Relaxed structures from a DFT study of Ir on Ru's site at the coherent twin boundary on (10-11) in Ru (P63/mmc)

They can include metastable forms and reference structures, such as a clean host or a free molecule. Learned potentials proposed many of the starting structures, and made any amorphous part.

A guest at one site (IrRu251), relaxed in r2SCAN:
252
Lattice="0 -9.7272 0 9.465 4.8636 0 0 0 37.0777" pbc="T T T"
Ru 2.704 -4.637 0.804
Ru 5.411 -4.644 0.804
Ru 8.112 -4.648 0.804
Ru 1.348 0.206 0.802
Ru 4.061 0.206 0.802
Ru 6.761 0.216 0.804
Ru 9.463 0.22 0.804
Ir 2.704 -7.267 1.145
Ru 1.353 -2.403 1.144
Ru 4.056 -2.403 1.144
Ru 6.764 -2.403 1.145
Ru 9.46 -2.403 1.146
Ru 5.414 2.46 1.146
Ru 8.11 2.461 1.145
Ru 1.348 -5.764 2.859
Ru 4.061 -5.764 2.859
Ru 6.761 -5.77 2.853
Ru -0.001 -0.909 2.852
Ru 2.704 -0.911 2.855
Ru 5.409 -0.909 2.852
Ru 8.112 -0.907 2.853
Ru 1.349 -8.394 3.204
Ru 2.704 -3.526 3.201
Ru 5.41 -3.529 3.2
Ru 8.113 -3.529 3.2
Ru 4.059 1.333 3.204
Ru 6.761 1.334 3.2
Ru 9.463 1.334 3.2
Ru 0 -6.906 4.922
Ru 2.704 -6.905 4.925
Ru 5.409 -6.906 4.922
Ru 1.352 -2.043 4.921
Ru 4.057 -2.043 4.921
Ru 6.76 -2.043 4.921
Ru 8.114 2.821 4.921
Ru 0.001 -9.522 5.24
Ru 1.35 -4.66 5.242
Ru 4.058 -4.66 5.242
Ru 6.761 -4.66 5.241
Ru 2.704 0.204 5.242
Ru 5.407 0.205 5.24
Ru 8.112 0.203 5.241
Ru 1.352 -8.033 6.941
Ru 0 -3.17 6.941
Ru 2.704 -3.17 6.941
Ru 5.409 -3.17 6.941
Ru 8.113 -3.171 6.941
Ru 4.057 1.694 6.941
Ru 6.76 1.693 6.941
Ru 0 -5.748 7.331
Ru 2.704 -5.749 7.331
Ru 5.409 -5.748 7.331
Ru 1.352 -0.884 7.331
Ru 4.057 -0.884 7.331
Ru 6.762 -0.885 7.333
Ru 8.112 3.978 7.333
Ru 0 -9.183 9.217
Ru 1.352 -6.942 9.218
Ru 4.057 -6.942 9.218
Ru 1.352 -4.319 9.219
Ru 4.056 -4.319 9.219
Ru 6.76 -4.319 9.218
Ru 0 -2.079 9.218
Ru 2.704 -2.078 9.217
Ru 5.408 -2.079 9.218
Ru 8.113 -2.079 9.218
Ru 2.704 0.545 9.217
Ru 5.409 0.545 9.217
Ru 8.113 0.545 9.218
Ru 6.761 2.785 9.218
Ru 0 -5.748 11.104
Ru 2.704 -5.748 11.104
Ru 5.409 -5.748 11.104
Ru 1.352 -0.885 11.104
Ru 4.056 -0.885 11.104
Ru 6.761 -0.885 11.104
Ru 8.113 3.979 11.104
Ru 1.352 -8.034 11.495
Ru 0 -3.17 11.494
Ru 2.704 -3.17 11.494
Ru 5.409 -3.17 11.494
Ru 8.113 -3.17 11.495
Ru 4.056 1.693 11.495
Ru 6.761 1.693 11.495
Ru 0 -9.524 13.194
Ru 1.352 -4.66 13.194
Ru 4.056 -4.66 13.194
Ru 6.761 -4.66 13.194
Ru 2.704 0.203 13.194
Ru 5.409 0.203 13.194
Ru 8.113 0.203 13.194
Ru 0 -6.907 13.514
Ru 2.704 -6.907 13.514
Ru 5.409 -6.907 13.514
Ru 1.352 -2.043 13.514
Ru 4.056 -2.043 13.514
Ru 6.761 -2.043 13.514
Ru 8.113 2.82 13.514
Ru 1.352 -8.393 15.235
Ru 0 -3.529 15.235
Ru 2.704 -3.529 15.235
Ru 5.409 -3.529 15.235
Ru 8.113 -3.529 15.235
Ru 4.056 1.334 15.235
Ru 6.761 1.334 15.235
Ru 1.352 -5.771 15.581
Ru 4.056 -5.771 15.581
Ru 6.761 -5.771 15.581
Ru 0 -0.908 15.581
Ru 2.704 -0.908 15.581
Ru 5.409 -0.908 15.581
Ru 8.113 -0.908 15.581
Ru 0 -7.266 17.288
Ru 2.704 -7.266 17.288
Ru 1.352 -2.403 17.288
Ru 4.056 -2.403 17.288
Ru 6.761 -2.403 17.288
Ru 5.409 2.461 17.288
Ru 8.113 2.461 17.288
Ru 0 -4.647 17.63
Ru 2.704 -4.647 17.63
Ru 5.409 -4.647 17.63
Ru 8.113 -4.647 17.63
Ru 1.352 0.216 17.63
Ru 4.056 0.216 17.63
Ru 6.761 0.216 17.63
Ru 1.352 -6.138 19.343
Ru 4.056 -6.138 19.343
Ru 6.761 -6.138 19.343
Ru 0 -1.274 19.343
Ru 2.704 -1.274 19.343
Ru 5.409 -1.274 19.343
Ru 8.113 -1.274 19.343
Ru 0 -8.382 19.684
Ru 1.352 -3.519 19.684
Ru 4.056 -3.519 19.684
Ru 6.761 -3.519 19.684
Ru 2.704 1.345 19.684
Ru 5.409 1.345 19.684
Ru 8.113 1.345 19.684
Ru 0 -5.014 21.391
Ru 2.704 -5.014 21.391
Ru 5.409 -5.014 21.391
Ru 8.113 -5.014 21.391
Ru 1.352 -0.15 21.391
Ru 4.056 -0.15 21.391
Ru 6.761 -0.15 21.391
Ru 1.352 -7.256 21.738
Ru 4.056 -7.256 21.738
Ru 0 -2.392 21.738
Ru 2.704 -2.392 21.738
Ru 5.409 -2.392 21.738
Ru 8.113 -2.392 21.738
Ru 6.761 2.472 21.738
Ru 0 -8.742 23.458
Ru 1.352 -3.878 23.458
Ru 4.056 -3.878 23.458
Ru 6.761 -3.878 23.458
Ru 2.704 0.986 23.458
Ru 5.409 0.986 23.458
Ru 8.113 0.986 23.458
Ru 0 -6.125 23.779
Ru 2.704 -6.124 23.779
Ru 5.409 -6.125 23.779
Ru 1.352 -1.261 23.779
Ru 4.056 -1.261 23.779
Ru 6.761 -1.261 23.779
Ru 8.113 3.603 23.779
Ru 1.352 -7.615 25.478
Ru 4.056 -7.615 25.478
Ru 0 -2.751 25.478
Ru 2.704 -2.751 25.478
Ru 5.409 -2.751 25.478
Ru 8.113 -2.751 25.478
Ru 6.761 2.112 25.478
Ru 1.352 -5.036 25.868
Ru 4.056 -5.036 25.868
Ru 6.761 -5.036 25.868
Ru 0 -0.173 25.868
Ru 2.704 -0.173 25.868
Ru 5.408 -0.173 25.868
Ru 8.113 -0.173 25.868
Ru 1.352 -8.706 27.755
Ru 0 -6.466 27.754
Ru 2.704 -6.466 27.755
Ru 5.408 -6.466 27.754
Ru 0 -3.843 27.755
Ru 2.704 -3.843 27.755
Ru 5.409 -3.843 27.755
Ru 8.113 -3.843 27.755
Ru 1.352 -1.603 27.755
Ru 4.056 -1.603 27.755
Ru 6.761 -1.603 27.755
Ru 4.056 1.021 27.755
Ru 6.761 1.021 27.755
Ru 8.113 3.261 27.755
Ru 1.352 -5.037 29.641
Ru 4.057 -5.037 29.641
Ru 6.761 -5.037 29.641
Ru 0 -0.173 29.641
Ru 2.704 -0.173 29.641
Ru 5.408 -0.173 29.641
Ru 8.113 -0.173 29.641
Ru 1.352 -7.614 30.031
Ru 4.057 -7.614 30.031
Ru 0 -2.751 30.032
Ru 2.704 -2.752 30.032
Ru 5.409 -2.751 30.032
Ru 8.112 -2.751 30.032
Ru 6.761 2.112 30.032
Ru 0 -6.125 31.731
Ru 2.704 -6.125 31.73
Ru 5.409 -6.125 31.731
Ru 1.352 -1.262 31.731
Ru 4.056 -1.262 31.731
Ru 6.76 -1.261 31.731
Ru 8.113 3.603 31.731
Ru 0 -8.742 32.051
Ru 1.352 -3.879 32.051
Ru 4.056 -3.879 32.051
Ru 6.761 -3.878 32.05
Ru 2.704 0.986 32.051
Ru 5.408 0.985 32.051
Ru 8.112 0.986 32.05
Ru 1.352 -7.257 33.772
Ru 4.057 -7.257 33.772
Ru -0.001 -2.393 33.772
Ru 2.704 -2.393 33.771
Ru 5.409 -2.393 33.772
Ru 8.113 -2.393 33.772
Ru 6.761 2.471 33.772
Ru 0.001 -5.016 34.121
Ru 2.704 -5.014 34.119
Ru 5.407 -5.016 34.121
Ru 8.112 -5.014 34.119
Ru 1.352 -0.15 34.117
Ru 4.057 -0.15 34.117
Ru 6.761 -0.151 34.119
Ru 1.352 -3.519 35.826
Ru 4.057 -3.519 35.826
Ru 6.761 -3.519 35.826
Ru 9.462 -3.521 35.824
Ru 2.704 1.339 35.817
Ru 5.411 1.343 35.824
Ru 8.113 1.345 35.826
Ru 1.35 -6.136 36.163
Ru 4.059 -6.136 36.163
Ru 6.761 -6.138 36.167
Ru 2.704 -1.277 36.165
Ru 5.41 -1.275 36.168
Ru 8.112 -1.275 36.167
Ru 9.464 3.588 36.168

A guest at one site (IrRu251), relaxed in r2SCAN:
252
Lattice="0 -9.7272 0 9.465 4.8636 0 0 0 37.0777" pbc="T T T"
Ru 0.001 -4.648 0.805
Ru 2.704 -4.648 0.805
Ru 5.412 -4.648 0.804
Ru 8.107 -4.647 0.804
Ir 1.352 0.216 0.804
Ru 4.062 0.216 0.804
Ru 6.758 0.216 0.804
Ru 2.709 -7.257 1.147
Ru 1.352 -2.413 1.145
Ru 4.059 -2.406 1.146
Ru 6.76 -2.403 1.146
Ru 9.461 -2.393 1.147
Ru 5.409 2.461 1.146
Ru 8.11 2.457 1.146
Ru 1.352 -5.769 2.855
Ru 4.058 -5.77 2.852
Ru 6.76 -5.771 2.853
Ru 2.707 -0.91 2.858
Ru 5.409 -0.908 2.853
Ru 8.112 -0.907 2.852
Ru 9.463 3.954 2.858
Ru 1.352 -8.387 3.209
Ru 0 -3.529 3.2
Ru 2.705 -3.529 3.2
Ru 5.409 -3.529 3.2
Ru 8.11 -3.527 3.202
Ru 4.059 1.336 3.202
Ru 6.761 1.334 3.2
Ru 0 -6.907 4.922
Ru 2.704 -6.907 4.922
Ru 5.409 -6.907 4.921
Ru 1.352 -2.043 4.921
Ru 4.055 -2.041 4.919
Ru 6.76 -2.043 4.921
Ru 8.114 2.822 4.919
Ru -0.001 -9.523 5.242
Ru 1.352 -4.66 5.243
Ru 4.057 -4.66 5.241
Ru 6.76 -4.66 5.242
Ru 2.705 0.204 5.242
Ru 5.409 0.203 5.242
Ru 8.112 0.204 5.241
Ru 1.352 -8.035 6.941
Ru 0 -3.17 6.941
Ru 2.704 -3.17 6.941
Ru 5.409 -3.171 6.942
Ru 8.113 -3.17 6.941
Ru 4.056 1.693 6.941
Ru 6.76 1.692 6.942
Ru 0 -5.748 7.331
Ru 2.704 -5.748 7.331
Ru 5.408 -5.749 7.331
Ru 1.352 -0.885 7.332
Ru 4.057 -0.885 7.331
Ru 6.761 -0.886 7.331
Ru 8.113 3.978 7.331
Ru 0 -9.182 9.218
Ru 1.352 -6.942 9.218
Ru 4.056 -6.942 9.218
Ru 1.352 -4.318 9.217
Ru 4.056 -4.319 9.217
Ru 6.76 -4.319 9.217
Ru 0 -2.079 9.218
Ru 2.705 -2.079 9.218
Ru 5.408 -2.078 9.218
Ru 8.113 -2.079 9.218
Ru 2.704 0.545 9.218
Ru 5.409 0.545 9.217
Ru 8.113 0.545 9.217
Ru 6.761 2.785 9.218
Ru 0 -5.748 11.104
Ru 2.704 -5.748 11.104
Ru 5.408 -5.748 11.104
Ru 1.352 -0.885 11.104
Ru 4.056 -0.885 11.104
Ru 6.761 -0.885 11.104
Ru 8.113 3.979 11.104
Ru 1.352 -8.034 11.494
Ru 0 -3.17 11.494
Ru 2.704 -3.17 11.494
Ru 5.409 -3.17 11.495
Ru 8.113 -3.17 11.495
Ru 4.056 1.693 11.495
Ru 6.761 1.693 11.495
Ru 0 -9.524 13.194
Ru 1.352 -4.66 13.194
Ru 4.056 -4.66 13.194
Ru 6.761 -4.66 13.194
Ru 2.704 0.203 13.194
Ru 5.409 0.203 13.194
Ru 8.113 0.203 13.194
Ru 0 -6.907 13.514
Ru 2.704 -6.907 13.514
Ru 5.409 -6.907 13.514
Ru 1.352 -2.043 13.514
Ru 4.056 -2.043 13.514
Ru 6.761 -2.043 13.514
Ru 8.113 2.82 13.514
Ru 1.352 -8.393 15.235
Ru 0 -3.529 15.235
Ru 2.704 -3.529 15.235
Ru 5.409 -3.529 15.235
Ru 8.113 -3.529 15.235
Ru 4.056 1.334 15.235
Ru 6.761 1.334 15.235
Ru 1.352 -5.771 15.581
Ru 4.056 -5.771 15.581
Ru 6.761 -5.771 15.581
Ru 0 -0.908 15.581
Ru 2.704 -0.908 15.581
Ru 5.409 -0.908 15.581
Ru 8.113 -0.908 15.581
Ru 0 -7.266 17.288
Ru 2.704 -7.266 17.288
Ru 1.352 -2.403 17.288
Ru 4.056 -2.403 17.288
Ru 6.761 -2.403 17.288
Ru 5.409 2.461 17.288
Ru 8.113 2.461 17.288
Ru 0 -4.647 17.629
Ru 2.704 -4.647 17.629
Ru 5.409 -4.647 17.629
Ru 8.113 -4.647 17.629
Ru 1.352 0.216 17.629
Ru 4.056 0.216 17.629
Ru 6.761 0.216 17.629
Ru 1.352 -6.138 19.343
Ru 4.056 -6.138 19.343
Ru 6.761 -6.138 19.343
Ru 0 -1.274 19.343
Ru 2.704 -1.274 19.343
Ru 5.409 -1.274 19.343
Ru 8.113 -1.274 19.343
Ru 0 -8.382 19.684
Ru 1.352 -3.519 19.684
Ru 4.056 -3.519 19.684
Ru 6.761 -3.519 19.684
Ru 2.704 1.345 19.684
Ru 5.409 1.345 19.684
Ru 8.113 1.345 19.684
Ru 0 -5.014 21.391
Ru 2.704 -5.014 21.391
Ru 5.409 -5.014 21.391
Ru 8.113 -5.014 21.391
Ru 4.056 -0.15 21.391
Ru 6.761 -0.15 21.391
Ru 1.352 -0.15 21.391
Ru 1.352 -7.256 21.738
Ru 4.056 -7.256 21.738
Ru 0 -2.392 21.737
Ru 2.704 -2.392 21.737
Ru 5.409 -2.392 21.738
Ru 8.113 -2.392 21.738
Ru 6.761 2.471 21.738
Ru 0 -8.742 23.458
Ru 1.352 -3.878 23.458
Ru 4.056 -3.878 23.458
Ru 6.761 -3.878 23.458
Ru 2.704 0.986 23.458
Ru 5.409 0.985 23.458
Ru 8.113 0.986 23.458
Ru 0 -6.124 23.779
Ru 2.704 -6.124 23.779
Ru 5.409 -6.125 23.779
Ru 1.352 -1.261 23.779
Ru 4.056 -1.261 23.779
Ru 6.761 -1.261 23.779
Ru 8.113 3.603 23.779
Ru 1.352 -7.615 25.478
Ru 4.056 -7.615 25.478
Ru 0 -2.751 25.478
Ru 2.704 -2.751 25.478
Ru 5.409 -2.751 25.478
Ru 8.113 -2.751 25.478
Ru 6.761 2.112 25.478
Ru 1.352 -5.036 25.868
Ru 4.056 -5.037 25.868
Ru 6.761 -5.037 25.868
Ru 0 -0.173 25.868
Ru 2.704 -0.173 25.868
Ru 5.408 -0.173 25.868
Ru 8.113 -0.173 25.868
Ru 1.352 -8.706 27.755
Ru 0 -6.466 27.755
Ru 2.704 -6.466 27.755
Ru 5.408 -6.466 27.755
Ru 0 -3.843 27.755
Ru 2.704 -3.843 27.755
Ru 5.409 -3.843 27.755
Ru 8.113 -3.843 27.755
Ru 1.352 -1.603 27.755
Ru 4.057 -1.603 27.755
Ru 6.761 -1.603 27.755
Ru 4.056 1.021 27.755
Ru 6.761 1.021 27.755
Ru 8.113 3.261 27.755
Ru 1.352 -5.037 29.641
Ru 4.056 -5.037 29.641
Ru 6.76 -5.037 29.641
Ru 0 -0.173 29.641
Ru 2.704 -0.173 29.641
Ru 5.409 -0.173 29.641
Ru 8.113 -0.173 29.641
Ru 1.352 -7.615 30.031
Ru 4.057 -7.614 30.031
Ru 0 -2.752 30.032
Ru 2.704 -2.752 30.032
Ru 5.408 -2.751 30.031
Ru 8.112 -2.751 30.031
Ru 6.761 2.112 30.031
Ru 0 -6.126 31.731
Ru 2.705 -6.126 31.731
Ru 5.409 -6.124 31.73
Ru 1.352 -1.261 31.731
Ru 4.057 -1.261 31.731
Ru 6.76 -1.261 31.73
Ru 8.113 3.602 31.731
Ru 0 -8.742 32.051
Ru 1.352 -3.878 32.051
Ru 4.057 -3.878 32.051
Ru 6.761 -3.878 32.051
Ru 2.704 0.985 32.051
Ru 5.408 0.986 32.051
Ru 8.113 0.985 32.051
Ru 1.352 -7.256 33.772
Ru 4.055 -7.257 33.774
Ru 2.706 -2.393 33.772
Ru 5.409 -2.392 33.772
Ru 8.114 -2.394 33.774
Ru 6.76 2.471 33.772
Ru 9.463 2.471 33.772
Ru 0 -5.014 34.119
Ru 2.705 -5.014 34.119
Ru 5.408 -5.014 34.119
Ru 8.112 -5.014 34.118
Ru 1.352 -0.152 34.115
Ru 4.057 -0.151 34.118
Ru 6.762 -0.151 34.119
Ru 1.352 -3.522 35.825
Ru 4.058 -3.519 35.826
Ru 6.761 -3.519 35.826
Ru 9.462 -3.518 35.823
Ru 2.707 1.346 35.823
Ru 5.408 1.345 35.826
Ru 8.111 1.345 35.826
Ru 1.352 -6.135 36.166
Ru 4.057 -6.137 36.168
Ru 6.76 -6.139 36.167
Ru 2.709 -1.281 36.161
Ru 5.409 -1.275 36.167
Ru 8.112 -1.274 36.168
Ru 9.46 3.582 36.161
